Relaxed structures from a DFT study of CH3CH(CH2)CH3 adsorbed on Al-terminated γ-TiAl(110)

They can include metastable forms and reference structures, such as a clean host or a free molecule. Learned potentials proposed many of the starting structures, and made any amorphous part.

A slab (Al48C4H9Ti36), relaxed in rev-vdW-DF2 with the first 48 atoms held:
97
Lattice="12.1905 0 0 -4.0635 11.2331 0 0 0 27.5" pbc="T T F"
Al 0 1.404 6
Al 4.064 1.404 6
Al 8.127 1.404 6
Al 0 4.212 6
Al 4.064 4.212 6
Al 8.127 4.212 6
Al 0 7.021 6
Al 4.064 7.021 6
Al 8.127 7.021 6
Al 0 9.829 6
Al 4.064 9.829 6
Al 8.127 9.829 6
Ti 2.032 0 7.404
Ti 6.095 0 7.404
Ti 10.159 0 7.404
Ti 2.032 2.808 7.404
Ti 6.095 2.808 7.404
Ti 10.159 2.808 7.404
Ti -2.032 5.617 7.404
Ti 2.032 5.617 7.404
Ti 6.095 5.617 7.404
Ti -2.032 8.425 7.404
Ti 2.032 8.425 7.404
Ti 6.095 8.425 7.404
Al 0 1.404 8.808
Al 4.064 1.404 8.808
Al 8.127 1.404 8.808
Al 0 4.212 8.808
Al 4.064 4.212 8.808
Al 8.127 4.212 8.808
Al 0 7.021 8.808
Al 4.064 7.021 8.808
Al 8.127 7.021 8.808
Al 0 9.829 8.808
Al 4.064 9.829 8.808
Al 8.127 9.829 8.808
Ti 2.032 0 10.212
Ti 6.095 0 10.212
Ti 10.159 0 10.212
Ti 2.032 2.808 10.212
Ti 6.095 2.808 10.212
Ti 10.159 2.808 10.212
Ti -2.032 5.617 10.212
Ti 2.032 5.617 10.212
Ti 6.095 5.617 10.212
Ti -2.032 8.425 10.212
Ti 2.032 8.425 10.212
Ti 6.095 8.425 10.212
Al 0 1.403 11.633
Al 4.062 1.399 11.633
Al 8.132 1.41 11.632
Al 0 4.218 11.636
Al 4.064 4.199 11.62
Al 8.126 4.222 11.638
Al 0.006 7.021 11.64
Al 4.059 7.02 11.64
Al 8.119 7.02 11.645
Al 0 9.823 11.636
Al 4.066 9.841 11.62
Al 8.124 9.819 11.639
Ti 6.094 0.003 13.039
Ti 10.172 0.002 13.038
Ti 2.021 2.803 13.041
Ti 6.106 2.807 13.037
Ti 10.164 2.82 13.046
Ti 2.052 5.608 13.033
Ti 2.053 8.432 13.032
Ti -2.038 11.222 13.048
Ti -2.029 5.627 13.066
Ti 6.053 5.617 13.06
Ti -2.028 8.415 13.068
Ti 6.053 8.422 13.062
Al 4.067 4.17 14.334
Al 4.072 9.868 14.335
Al -0.001 1.404 14.369
Al 4.062 1.396 14.359
Al 8.135 1.412 14.359
Al 0.014 4.223 14.369
Al 8.118 4.219 14.365
Al 0.06 7.022 14.382
Al 8.09 7.019 14.378
Al 0.015 9.823 14.368
Al 8.115 9.819 14.367
Al 4.092 7.019 14.737
C 3.615 7.02 16.712
H 6.077 5.621 16.754
H 2.925 6.163 16.831
H 6.168 8.23 16.778
H 2.992 7.924 16.852
C 5.525 5.674 17.708
C 5.621 8.192 17.736
H 4.875 4.785 17.764
C 4.708 6.966 17.79
H 5.043 9.127 17.823
H 6.258 5.609 18.527
H 6.364 8.177 18.548
H 4.205 6.974 18.778

A slab (Al48C4H9Ti36), relaxed in rev-vdW-DF2 with the first 48 atoms held:
97
Lattice="12.1905 0 0 -4.0635 11.2331 0 0 0 27.5" pbc="T T F"
Al 0 1.404 6
Al 4.064 1.404 6
Al 8.127 1.404 6
Al 0 4.212 6
Al 4.064 4.212 6
Al 8.127 4.212 6
Al 0 7.021 6
Al 4.064 7.021 6
Al 8.127 7.021 6
Al 0 9.829 6
Al 4.064 9.829 6
Al 8.127 9.829 6
Ti 2.032 0 7.404
Ti 6.095 0 7.404
Ti 10.159 0 7.404
Ti 2.032 2.808 7.404
Ti 6.095 2.808 7.404
Ti 10.159 2.808 7.404
Ti -2.032 5.617 7.404
Ti 2.032 5.617 7.404
Ti 6.095 5.617 7.404
Ti -2.032 8.425 7.404
Ti 2.032 8.425 7.404
Ti 6.095 8.425 7.404
Al 0 1.404 8.808
Al 4.064 1.404 8.808
Al 8.127 1.404 8.808
Al 0 4.212 8.808
Al 4.064 4.212 8.808
Al 8.127 4.212 8.808
Al 0 7.021 8.808
Al 4.064 7.021 8.808
Al 8.127 7.021 8.808
Al 0 9.829 8.808
Al 4.064 9.829 8.808
Al 8.127 9.829 8.808
Ti 2.032 0 10.212
Ti 6.095 0 10.212
Ti 10.159 0 10.212
Ti 2.032 2.808 10.212
Ti 6.095 2.808 10.212
Ti 10.159 2.808 10.212
Ti -2.032 5.617 10.212
Ti 2.032 5.617 10.212
Ti 6.095 5.617 10.212
Ti -2.032 8.425 10.212
Ti 2.032 8.425 10.212
Ti 6.095 8.425 10.212
Al 0.004 1.41 11.633
Al 4.064 1.405 11.633
Al 8.124 1.397 11.633
Al -0.001 4.22 11.637
Al 4.065 4.22 11.638
Al 8.126 4.199 11.621
Al -0.008 7.02 11.643
Al 4.069 7.021 11.643
Al 8.125 7.021 11.641
Al -0.002 9.821 11.638
Al 4.063 9.821 11.638
Al 8.13 9.841 11.623
Ti 2.045 0.007 13.038
Ti 10.155 0.001 13.038
Ti 2.038 2.821 13.049
Ti 6.086 2.804 13.039
Ti 10.164 2.804 13.039
Ti 6.123 5.61 13.039
Ti 10.12 5.612 13.049
Ti -2.066 8.428 13.05
Ti 6.123 8.432 13.041
Ti 2.025 11.221 13.048
Ti 2.029 5.626 13.069
Ti 2.028 8.415 13.069
Al 8.125 4.17 14.347
Al 8.133 9.866 14.342
Al 0.006 1.412 14.359
Al 4.065 1.405 14.369
Al 8.124 1.393 14.359
Al -0.014 4.216 14.364
Al 4.081 4.225 14.371
Al -0.049 7.02 14.381
Al 4.119 7.021 14.38
Al -0.016 9.82 14.369
Al 4.075 9.82 14.369
Al 8.19 7.026 14.718
H -1.89 5.585 16.712
C 7.896 6.942 16.713
H 7.928 4.774 16.753
H 6.82 7.173 16.829
H 8.447 7.772 17.194
C 8.236 5.623 17.418
C 9.739 5.489 17.656
H 9.995 4.518 18.107
H -2.103 6.284 18.336
H 6.368 5.478 18.539
C 7.453 5.443 18.722
H 7.69 4.481 19.206
H 7.701 6.25 19.43

A slab (Al48C4H9Ti36), relaxed in rev-vdW-DF2 with the first 48 atoms held:
97
Lattice="12.1905 0 0 -4.0635 11.2331 0 0 0 27.5" pbc="T T F"
Al 0 1.404 6
Al 4.064 1.404 6
Al 8.127 1.404 6
Al 0 4.212 6
Al 4.064 4.212 6
Al 8.127 4.212 6
Al 0 7.021 6
Al 4.064 7.021 6
Al 8.127 7.021 6
Al 0 9.829 6
Al 4.064 9.829 6
Al 8.127 9.829 6
Ti 2.032 0 7.404
Ti 6.095 0 7.404
Ti 10.159 0 7.404
Ti 2.032 2.808 7.404
Ti 6.095 2.808 7.404
Ti 10.159 2.808 7.404
Ti -2.032 5.617 7.404
Ti 2.032 5.617 7.404
Ti 6.095 5.617 7.404
Ti -2.032 8.425 7.404
Ti 2.032 8.425 7.404
Ti 6.095 8.425 7.404
Al 0 1.404 8.808
Al 4.064 1.404 8.808
Al 8.127 1.404 8.808
Al 0 4.212 8.808
Al 4.064 4.212 8.808
Al 8.127 4.212 8.808
Al 0 7.021 8.808
Al 4.064 7.021 8.808
Al 8.127 7.021 8.808
Al 0 9.829 8.808
Al 4.064 9.829 8.808
Al 8.127 9.829 8.808
Ti 2.032 0 10.212
Ti 6.095 0 10.212
Ti 10.159 0 10.212
Ti 2.032 2.808 10.212
Ti 6.095 2.808 10.212
Ti 10.159 2.808 10.212
Ti -2.032 5.617 10.212
Ti 2.032 5.617 10.212
Ti 6.095 5.617 10.212
Ti -2.032 8.425 10.212
Ti 2.032 8.425 10.212
Ti 6.095 8.425 10.212
Al -0.004 1.403 11.639
Al 4.055 1.404 11.645
Al 8.133 1.404 11.64
Al 0.003 4.223 11.621
Al 4.061 4.202 11.639
Al 8.127 4.206 11.636
Al 0.005 7.026 11.632
Al 4.064 7.019 11.633
Al 8.125 7.015 11.633
Al -0.001 9.838 11.638
Al 4.064 9.835 11.636
Al 8.127 9.816 11.62
Ti 10.181 2.814 13.034
Ti -2.033 5.618 13.039
Ti 2.044 5.618 13.039
Ti 6.089 5.604 13.048
Ti -2.021 8.422 13.036
Ti 2.037 8.436 13.046
Ti 6.085 8.419 13.041
Ti 6.117 11.224 13.034
Ti 1.99 -0.001 13.059
Ti 6.098 0.01 13.066
Ti 1.989 2.805 13.062
Ti 6.098 2.798 13.068
Al 0.008 4.25 14.337
Al 8.131 9.786 14.333
Al 4.025 1.401 14.379
Al 8.187 1.404 14.382
Al 4.051 4.202 14.367
Al 8.142 4.205 14.369
Al 0.007 7.028 14.359
Al 4.063 7.02 14.369
Al 8.126 7.011 14.359
Al -0.01 9.834 14.365
Al 4.077 9.839 14.369
Al 0.032 1.4 14.74
C -0.441 1.397 16.716
H -2.133 11.071 16.74
H 11.003 0.586 16.818
H 2.183 2.434 16.807
H 11.188 2.338 16.877
H -3.4 10.295 17.72
C -2.692 11.139 17.689
C 0.643 1.248 17.794
C 1.637 2.411 17.766
H 1.122 3.38 17.876
H -1.973 11.006 18.512
H 2.378 2.327 18.576
H 0.139 1.27 18.782

A slab (Al48C4H9Ti36), relaxed in rev-vdW-DF2 with the first 48 atoms held:
97
Lattice="12.1905 0 0 -4.0635 11.2331 0 0 0 27.5" pbc="T T F"
Al 0 1.404 6
Al 4.064 1.404 6
Al 8.127 1.404 6
Al 0 4.212 6
Al 4.064 4.212 6
Al 8.127 4.212 6
Al 0 7.021 6
Al 4.064 7.021 6
Al 8.127 7.021 6
Al 0 9.829 6
Al 4.064 9.829 6
Al 8.127 9.829 6
Ti 2.032 0 7.404
Ti 6.095 0 7.404
Ti 10.159 0 7.404
Ti 2.032 2.808 7.404
Ti 6.095 2.808 7.404
Ti 10.159 2.808 7.404
Ti -2.032 5.617 7.404
Ti 2.032 5.617 7.404
Ti 6.095 5.617 7.404
Ti -2.032 8.425 7.404
Ti 2.032 8.425 7.404
Ti 6.095 8.425 7.404
Al 0 1.404 8.808
Al 4.064 1.404 8.808
Al 8.127 1.404 8.808
Al 0 4.212 8.808
Al 4.064 4.212 8.808
Al 8.127 4.212 8.808
Al 0 7.021 8.808
Al 4.064 7.021 8.808
Al 8.127 7.021 8.808
Al 0 9.829 8.808
Al 4.064 9.829 8.808
Al 8.127 9.829 8.808
Ti 2.032 0 10.212
Ti 6.095 0 10.212
Ti 10.159 0 10.212
Ti 2.032 2.808 10.212
Ti 6.095 2.808 10.212
Ti 10.159 2.808 10.212
Ti -2.032 5.617 10.212
Ti 2.032 5.617 10.212
Ti 6.095 5.617 10.212
Ti -2.032 8.425 10.212
Ti 2.032 8.425 10.212
Ti 6.095 8.425 10.212
Al 0.001 1.412 11.638
Al 4.063 1.392 11.623
Al 8.126 1.412 11.637
Al 0.006 4.213 11.643
Al 4.062 4.212 11.641
Al 8.119 4.213 11.643
Al 0 7.013 11.638
Al 4.066 7.033 11.621
Al 8.125 7.013 11.637
Al -0.003 9.823 11.632
Al 4.067 9.835 11.633
Al 8.128 9.829 11.633
Ti 10.164 0.012 13.049
Ti 2.06 2.802 13.043
Ti 6.062 2.805 13.048
Ti 2.06 5.622 13.038
Ti 6.057 5.621 13.05
Ti -2.036 8.413 13.049
Ti 2.026 8.426 13.038
Ti 6.107 8.431 13.04
Ti -2.041 11.23 13.04
Ti 2.038 11.228 13.036
Ti 10.154 2.818 13.068
Ti 10.157 5.607 13.07
Al 4.066 1.367 14.342
Al 4.066 7.063 14.347
Al 0.013 1.417 14.37
Al 8.112 1.409 14.368
Al 0.055 4.213 14.38
Al 8.078 4.211 14.381
Al 0.015 7.012 14.371
Al 8.113 7.013 14.365
Al -0.002 9.82 14.359
Al 4.069 9.837 14.359
Al 8.128 9.83 14.369
Al 4.128 4.206 14.718
C 3.838 4.282 16.714
H 6.24 5.644 16.714
H 2.763 4.048 16.831
H 3.865 6.45 16.763
H 4.391 3.451 17.19
C 4.176 5.599 17.423
C 5.68 5.735 17.658
H 5.934 6.706 18.113
H 6.031 4.939 18.335
H 2.311 5.734 18.551
C 3.396 5.771 18.731
H 3.632 6.73 19.218
H 3.648 4.961 19.434

A slab (Al48C4H9Ti36), relaxed in rev-vdW-DF2 with the first 48 atoms held:
97
Lattice="12.1905 0 0 -4.0635 11.2331 0 0 0 27.5" pbc="T T F"
Al 0 1.404 6
Al 4.064 1.404 6
Al 8.127 1.404 6
Al 0 4.212 6
Al 4.064 4.212 6
Al 8.127 4.212 6
Al 0 7.021 6
Al 4.064 7.021 6
Al 8.127 7.021 6
Al 0 9.829 6
Al 4.064 9.829 6
Al 8.127 9.829 6
Ti 2.032 0 7.404
Ti 6.095 0 7.404
Ti 10.159 0 7.404
Ti 2.032 2.808 7.404
Ti 6.095 2.808 7.404
Ti 10.159 2.808 7.404
Ti -2.032 5.617 7.404
Ti 2.032 5.617 7.404
Ti 6.095 5.617 7.404
Ti -2.032 8.425 7.404
Ti 2.032 8.425 7.404
Ti 6.095 8.425 7.404
Al 0 1.404 8.808
Al 4.064 1.404 8.808
Al 8.127 1.404 8.808
Al 0 4.212 8.808
Al 4.064 4.212 8.808
Al 8.127 4.212 8.808
Al 0 7.021 8.808
Al 4.064 7.021 8.808
Al 8.127 7.021 8.808
Al 0 9.829 8.808
Al 4.064 9.829 8.808
Al 8.127 9.829 8.808
Ti 2.032 0 10.212
Ti 6.095 0 10.212
Ti 10.159 0 10.212
Ti 2.032 2.808 10.212
Ti 6.095 2.808 10.212
Ti 10.159 2.808 10.212
Ti -2.032 5.617 10.212
Ti 2.032 5.617 10.212
Ti 6.095 5.617 10.212
Ti -2.032 8.425 10.212
Ti 2.032 8.425 10.212
Ti 6.095 8.425 10.212
Al 0.003 1.416 11.62
Al 4.061 1.394 11.639
Al 8.127 1.399 11.636
Al 0.005 4.218 11.632
Al 4.064 4.212 11.633
Al 8.125 4.207 11.633
Al -0.001 7.03 11.638
Al 4.064 7.027 11.636
Al 8.127 7.008 11.62
Al -0.008 9.829 11.645
Al 4.069 9.829 11.64
Al 8.123 9.829 11.64
Ti 10.18 0.007 13.033
Ti 2.045 2.81 13.038
Ti 6.089 2.797 13.048
Ti 10.157 2.811 13.039
Ti -2.021 5.615 13.037
Ti 2.037 5.628 13.046
Ti 6.085 5.611 13.041
Ti 6.116 8.417 13.034
Ti -2.073 8.425 13.06
Ti 2.034 8.435 13.066
Ti -2.074 11.23 13.061
Ti 2.035 11.224 13.068
Al 0.009 1.443 14.335
Al 8.131 6.978 14.334
Al 4.051 1.394 14.366
Al 8.142 1.398 14.369
Al 0.008 4.22 14.359
Al 4.063 4.212 14.369
Al 8.126 4.204 14.359
Al -0.009 7.027 14.365
Al 4.077 7.031 14.369
Al -0.037 9.827 14.378
Al 4.123 9.83 14.382
Al 8.157 9.827 14.738
C 7.685 9.83 16.714
H -2.043 8.432 16.753
H 6.996 8.972 16.836
H -1.952 11.041 16.774
H 7.061 10.734 16.854
C -2.592 8.488 17.709
C -2.499 11.006 17.732
H 0.986 0.707 17.816
H 8.95 7.598 17.77
C -3.41 9.778 17.79
H -1.856 8.427 18.525
H -1.756 10.994 18.545
H 8.279 9.788 18.779
